Relaxed structures: Imma Ca3GeO(121) on Fd-3m Si(110)

1 cell of Ca3GeO(121) on 3 of Si(110), with [1-11] along [1-1-2]; the film is strained by +0.2% and −0.2% in the plane and +0.1% along its normal. The learned potential PET-MAD placed the film on the substrate, for up to three pairs of terminations. DFT then relaxed up to 6 Å on each side of the interface, with the rest of the substrate held and the rest of the film rigid, and the same atoms of each slab alone.

The interface (42 Ca, 14 Ge, 6 H, 14 O and 72 Si atoms), relaxed in r2SCAN+rVV10:
148
Lattice="3.8403 5.431 0 -7.6806 5.431 0 0 0 60.48" pbc="T T F"
H 0.008 2.223 7.301
H -5.749 4.58 7.301
H -1.909 4.58 7.301
H 1.932 4.58 7.301
H -3.832 7.654 7.301
H 0.008 7.654 7.301
Si 0.008 1.355 8.518
Si -5.753 5.451 8.516
Si -1.913 5.451 8.516
Si 1.927 5.451 8.516
Si -3.832 6.786 8.518
Si 0.008 6.786 8.518
Si -3.835 2.723 10.417
Si 0.006 2.723 10.417
Si -5.754 4.077 10.416
Si -1.914 4.077 10.416
Si 1.927 4.077 10.416
Si -3.835 8.154 10.417
Si 0.004 1.359 12.329
Si -5.758 5.435 12.331
Si -1.918 5.435 12.331
Si 1.922 5.435 12.331
Si -3.836 6.79 12.329
Si 0.004 6.79 12.329
Si -3.84 2.716 14.244
Si 0 2.716 14.244
Si -5.76 4.073 14.244
Si -1.92 4.073 14.244
Si 1.92 4.073 14.244
Si -3.84 8.146 14.244
Si 0 1.358 16.164
Si -5.76 5.431 16.164
Si -1.92 5.431 16.164
Si 1.92 5.431 16.164
Si -3.84 6.789 16.164
Si 0 6.789 16.164
Si -3.84 2.716 18.084
Si 0 2.716 18.084
Si -5.76 4.073 18.084
Si -1.92 4.073 18.084
Si 1.92 4.073 18.084
Si -3.84 8.146 18.084
Si 0 1.358 20.005
Si -5.76 5.431 20.005
Si -1.92 5.431 20.005
Si 1.92 5.431 20.005
Si -3.84 6.789 20.005
Si 0 6.789 20.005
Si -3.84 2.716 21.925
Si 0 2.716 21.925
Si -5.76 4.073 21.925
Si -1.92 4.073 21.925
Si 1.92 4.073 21.925
Si -3.84 8.146 21.925
Si 0 1.358 23.845
Si -5.76 5.431 23.845
Si -1.92 5.431 23.845
Si 1.92 5.431 23.845
Si -3.84 6.789 23.845
Si 0 6.789 23.845
Si -0.013 2.724 25.72
Si -1.922 9.486 25.735
Si -3.817 2.723 25.767
Si -1.913 4.106 25.778
Si 1.924 4.05 25.801
Si -3.842 8.129 25.809
Si -0.042 1.35 27.587
Si -5.78 5.476 27.576
Si 0.05 6.642 27.61
Si -1.973 5.416 27.747
Si 1.972 5.32 27.804
Si -3.855 6.827 27.803
Si -3.674 3.194 28.765
Si -5.691 4.028 29.406
Si -0.126 2.688 29.46
Si -1.884 4.142 29.776
Si 1.825 4.01 29.867
Si -3.687 8.127 29.867
Ca -5.902 6.568 30.653
Ca -0.59 6.567 30.745
Ca -1.211 1.417 31.947
Ge -3.304 6.965 32.136
Ge 0.792 4.254 32.199
O -3.25 2.599 32.254
Ca -5.106 4.014 32.296
O -6.948 5.577 32.337
Ca -2.061 4.301 33.284
Ca -4.243 9.565 33.585
Ca -6.104 6.772 33.968
Ca 0.082 6.945 34.066
Ca -3.044 6.95 35.278
O -1.196 5.501 35.366
O -5.02 8.242 35.447
Ge -1.141 1.461 35.501
Ca 0.649 4.049 35.539
Ge -5.031 4.153 35.457
Ca -2.364 4.15 36.936
Ca -3.983 9.704 36.934
Ca -0.297 6.754 37.217
Ca -5.758 6.882 37.215
Ca -1.098 1.551 38.607
O -3.093 2.799 38.737
Ge 0.744 4.155 38.728
O -6.934 5.514 38.737
Ge -3.088 6.871 38.741
Ca -5.089 4.046 38.87
Ca -2.049 4.274 40.261
Ca -4.27 9.582 40.263
Ca -6.043 6.755 40.544
Ca 0.017 6.883 40.541
Ca -3.004 6.982 41.934
Ge -1.154 1.44 42.068
Ge -5.002 4.156 42.055
O -1.159 5.515 42.064
O -4.999 8.23 42.064
Ca 0.686 4.046 42.197
Ca -2.336 4.152 43.59
Ca -3.955 9.705 43.588
Ca -0.269 6.755 43.87
Ca -5.73 6.884 43.868
Ca -1.07 1.552 45.261
O -3.065 2.8 45.391
Ge 0.772 4.157 45.382
O -6.906 5.515 45.391
Ge -3.06 6.872 45.395
Ca -5.061 4.047 45.524
Ca -2.021 4.275 46.915
Ca -4.242 9.583 46.917
Ca -6.015 6.756 47.197
Ca 0.045 6.884 47.195
Ca -2.984 6.968 48.624
Ge -1.13 1.44 48.706
Ge -4.975 4.157 48.701
O -1.109 5.526 48.681
O -4.994 8.208 48.682
Ca 0.715 4.05 48.792
Ca -2.267 4.122 50.133
Ca -3.953 9.708 50.128
Ca -0.184 6.767 50.613
Ca -5.788 6.884 50.615
Ge 0.802 4.128 51.883
Ge -3.016 6.871 51.869
Ca -1.075 1.479 52.016
O -2.874 3.034 52.052
Ca -4.999 4.077 52.094
O -7.048 5.249 52.057
Ca -1.722 4.643 53.241
Ca -4.368 9.082 53.246

The strained slab of Imma Ca3GeO(121) alone (42 Ca, 14 Ge and 14 O atoms), relaxed in r2SCAN+rVV10:
70
Lattice="3.8403 5.431 0 -7.6806 5.431 0 0 0 35.84" pbc="T T F"
Ca -0.56 6.356 6.74
Ca -5.595 7.362 6.74
Ca -1.143 1.471 7.891
O -3.248 2.547 7.936
O -6.759 5.751 7.935
Ca -5.029 4.119 7.954
Ge 0.745 4.14 8.122
Ge -3.08 6.875 8.111
Ca -2.088 4.216 9.378
Ca -4.142 9.557 9.372
Ca -6.032 6.752 9.84
Ca -0.051 6.917 9.838
Ca -3.018 6.944 11.2
Ge -1.158 1.431 11.271
Ge -5.005 4.147 11.259
O -1.18 5.483 11.296
O -4.971 8.237 11.297
Ca 0.712 4.069 11.363
Ca -2.333 4.135 12.791
Ca -3.952 9.689 12.789
Ca -0.266 6.739 13.072
Ca -5.727 6.867 13.07
Ca -1.067 1.536 14.462
O -3.062 2.784 14.592
Ge 0.775 4.14 14.584
O -6.903 5.499 14.592
Ge -3.057 6.856 14.596
Ca -5.058 4.031 14.726
Ca -2.018 4.258 16.116
Ca -4.239 9.567 16.118
Ca -6.012 6.74 16.399
Ca 0.048 6.868 16.397
Ca -2.973 6.967 17.789
Ge -1.123 1.425 17.923
Ge -4.971 4.141 17.91
O -1.128 5.5 17.919
O -4.968 8.216 17.919
Ca 0.717 4.031 18.052
Ca -2.305 4.137 19.445
Ca -3.924 9.69 19.443
Ca -0.238 6.74 19.726
Ca -5.699 6.869 19.724
Ca -1.039 1.537 21.116
O -3.034 2.785 21.246
Ge 0.803 4.142 21.237
O -6.875 5.5 21.246
Ge -3.029 6.857 21.25
Ca -5.03 4.032 21.379
Ca -1.99 4.26 22.77
Ca -4.211 9.568 22.772
Ca -5.984 6.741 23.052
Ca 0.076 6.869 23.05
O -1.078 5.511 24.536
Ca -2.953 6.953 24.479
O -4.963 8.193 24.537
Ge -1.099 1.425 24.561
Ca 0.746 4.035 24.647
Ge -4.944 4.141 24.556
Ca -2.236 4.107 25.988
Ca -3.922 9.693 25.983
Ca -0.153 6.752 26.469
Ca -5.757 6.869 26.471
Ge 0.833 4.113 27.738
Ge -2.985 6.856 27.725
Ca -1.044 1.464 27.871
O -2.843 3.019 27.907
Ca -4.968 4.062 27.949
O -7.017 5.234 27.912
Ca -1.691 4.628 29.096
Ca -4.337 9.066 29.102

The interface (42 Ca, 14 Ge, 6 H, 14 O and 72 Si atoms), relaxed in r2SCAN+rVV10:
148
Lattice="3.8403 5.431 0 -7.6806 5.431 0 0 0 60.48" pbc="T T F"
H 0.008 2.223 7.247
H -5.749 4.58 7.247
H -1.909 4.58 7.247
H 1.932 4.58 7.247
H -3.832 7.654 7.247
H 0.008 7.654 7.247
Si 0.008 1.355 8.464
Si -5.753 5.451 8.462
Si -1.913 5.451 8.462
Si 1.927 5.451 8.462
Si -3.832 6.786 8.464
Si 0.008 6.786 8.464
Si -3.835 2.723 10.363
Si 0.006 2.723 10.363
Si -5.754 4.077 10.362
Si -1.914 4.077 10.362
Si 1.927 4.077 10.362
Si -3.835 8.154 10.363
Si 0.004 1.359 12.275
Si -5.758 5.435 12.277
Si -1.918 5.435 12.277
Si 1.922 5.435 12.277
Si -3.836 6.79 12.275
Si 0.004 6.79 12.275
Si -3.84 2.716 14.19
Si 0 2.716 14.19
Si -5.76 4.073 14.19
Si -1.92 4.073 14.19
Si 1.92 4.073 14.19
Si -3.84 8.146 14.19
Si 0 1.358 16.11
Si -5.76 5.431 16.11
Si -1.92 5.431 16.11
Si 1.92 5.431 16.11
Si -3.84 6.789 16.11
Si 0 6.789 16.11
Si -3.84 2.716 18.03
Si 0 2.716 18.03
Si -5.76 4.073 18.03
Si -1.92 4.073 18.03
Si 1.92 4.073 18.03
Si -3.84 8.146 18.03
Si 0 1.358 19.951
Si -5.76 5.431 19.951
Si -1.92 5.431 19.951
Si 1.92 5.431 19.951
Si -3.84 6.789 19.951
Si 0 6.789 19.951
Si -3.84 2.716 21.871
Si 0 2.716 21.871
Si -5.76 4.073 21.871
Si -1.92 4.073 21.871
Si 1.92 4.073 21.871
Si -3.84 8.146 21.871
Si 0 1.358 23.791
Si -5.76 5.431 23.791
Si -1.92 5.431 23.791
Si 1.92 5.431 23.791
Si -3.84 6.789 23.791
Si 0 6.789 23.791
Si 0.005 2.73 25.684
Si -1.939 4.065 25.714
Si -0.003 8.112 25.724
Si -3.846 8.161 25.75
Si -1.909 9.49 25.664
Si 1.926 4.088 25.757
Si 0.023 1.31 27.526
Si -5.716 5.424 27.535
Si -1.962 5.574 27.56
Si 0.068 6.798 27.69
Si 1.945 5.377 27.759
Si -3.889 6.887 27.753
Si -2.084 3.587 28.706
Si -0.067 2.759 29.362
Si -5.623 4.056 29.388
Si -0.015 8.057 29.732
Si 1.785 4.068 29.835
Si -3.731 8.174 29.83
Ca -7.505 5.64 30.539
Ca -1.214 5.6 30.686
Ca -4.473 5.36 31.822
Ge 1.427 5.168 32.142
O -2.467 4.123 32.189
Ge -2.697 7.904 32.175
Ca -0.659 2.652 32.267
O -6.459 6.554 32.276
Ca 0.154 8.003 33.419
Ca -5.442 7.914 33.728
Ca -7.271 5.162 33.757
Ca -1.858 5.272 33.899
Ca 1.291 5.359 35.244
Ge -0.68 2.546 35.427
Ge -4.536 5.207 35.436
O -0.69 6.635 35.364
O -4.509 9.35 35.443
Ca -2.629 7.955 35.575
Ca -1.572 5.07 36.924
Ca -7.318 5.394 36.922
Ca 0.193 7.886 37.205
Ca -5.546 8.211 37.202
Ca -4.445 5.397 38.595
O -2.603 3.932 38.725
Ge 1.234 5.293 38.729
O -6.444 6.646 38.725
Ge -2.604 8.002 38.716
Ca -0.763 2.466 38.858
Ca -1.561 5.407 40.249
Ca -3.497 10.514 40.251
Ca -3.63 2.794 40.529
Ca -5.571 7.9 40.531
Ca 1.311 5.41 41.922
Ge -0.688 2.584 42.043
Ge -4.531 5.307 42.056
O -0.688 6.66 42.052
O -4.528 9.376 42.052
Ca -2.687 7.91 42.185
Ca -1.58 5.097 43.578
Ca -7.326 5.421 43.575
Ca 0.185 7.913 43.858
Ca -5.554 8.238 43.856
Ca -4.453 5.424 45.248
O -2.612 3.959 45.379
Ge 1.226 5.32 45.383
O -6.452 6.673 45.379
Ge -2.612 8.029 45.37
Ca -0.771 2.493 45.512
Ca -1.569 5.434 46.902
Ca -3.505 10.541 46.904
Ca -3.638 2.821 47.183
Ca -5.579 7.927 47.185
Ca 1.3 5.426 48.597
Ge -0.716 2.632 48.707
Ge -4.565 5.339 48.712
O -0.701 6.689 48.672
O -4.535 9.391 48.669
Ca -2.692 7.927 48.775
Ca -3.567 2.661 50.262
Ca -5.645 8.099 50.263
Ca -7.384 5.292 50.476
Ca -1.553 5.273 50.483
Ge 1.244 5.346 51.85
Ge -2.62 8.032 51.858
O -2.805 3.687 52.123
Ca -4.484 5.386 52.081
O -6.272 6.966 52.119
Ca -0.736 2.533 52.173
Ca -0.155 7.501 53.293
Ca -5.103 8.609 53.285

The strained slab of Imma Ca3GeO(121) alone (42 Ca, 14 Ge and 14 O atoms), relaxed in r2SCAN+rVV10:
70
Lattice="3.8403 5.431 0 -7.6806 5.431 0 0 0 35.84" pbc="T T F"
Ca -1.249 5.817 6.676
Ca -3.97 10.151 6.677
Ca -4.514 5.327 7.805
Ca -0.731 2.524 7.889
O -2.437 4.187 7.859
O -6.64 6.364 7.859
Ge 1.228 5.286 8.111
Ge -2.629 7.979 8.116
Ca -3.651 2.614 9.481
Ca -5.516 8.003 9.491
Ca -7.298 5.248 9.693
Ca -1.683 5.235 9.697
Ge -0.671 2.551 11.23
Ge -4.522 5.26 11.245
Ca 1.288 5.372 11.195
O -0.691 6.631 11.294
O -4.541 9.357 11.295
Ca -2.678 7.91 11.372
Ca -1.587 5.067 12.788
Ca -7.332 5.391 12.786
Ca 0.179 7.883 13.069
Ca -5.56 8.209 13.067
Ca -4.46 5.394 14.459
O -2.618 3.929 14.59
Ge 1.22 5.291 14.593
O -6.458 6.644 14.589
Ge -2.618 7.999 14.581
Ca -0.777 2.463 14.723
Ca -1.575 5.404 16.113
Ca -3.511 10.511 16.115
Ca -3.644 2.791 16.394
Ca -5.585 7.897 16.396
Ca 1.297 5.407 17.786
Ge -0.702 2.581 17.908
Ge -4.545 5.304 17.92
O -0.702 6.657 17.916
O -4.542 9.373 17.916
Ca -2.701 7.907 18.05
Ca -1.595 5.094 19.442
Ca -7.34 5.418 19.44
Ca 0.171 7.91 19.723
Ca -5.568 8.236 19.721
Ca -4.468 5.421 21.113
O -2.626 3.956 21.243
Ge 1.212 5.318 21.247
O -6.466 6.671 21.243
Ge -2.626 8.026 21.235
Ca -0.785 2.49 21.377
Ca -1.583 5.431 22.767
Ca -3.519 10.538 22.769
Ca -3.652 2.818 23.048
Ca -5.593 7.924 23.05
Ca 1.285 5.423 24.461
O -0.715 6.686 24.536
O -4.549 9.388 24.534
Ge -0.73 2.63 24.572
Ge -4.579 5.336 24.577
Ca -2.707 7.924 24.64
Ca -3.581 2.658 26.126
Ca -5.66 8.096 26.128
Ca -7.399 5.29 26.34
Ca -1.567 5.27 26.347
Ge 1.23 5.343 27.714
Ge -2.634 8.029 27.723
Ca -4.499 5.383 27.945
Ca -0.75 2.53 28.038
O -2.82 3.685 27.988
O -6.286 6.963 27.983
Ca -5.117 8.606 29.149
Ca -0.169 7.498 29.158
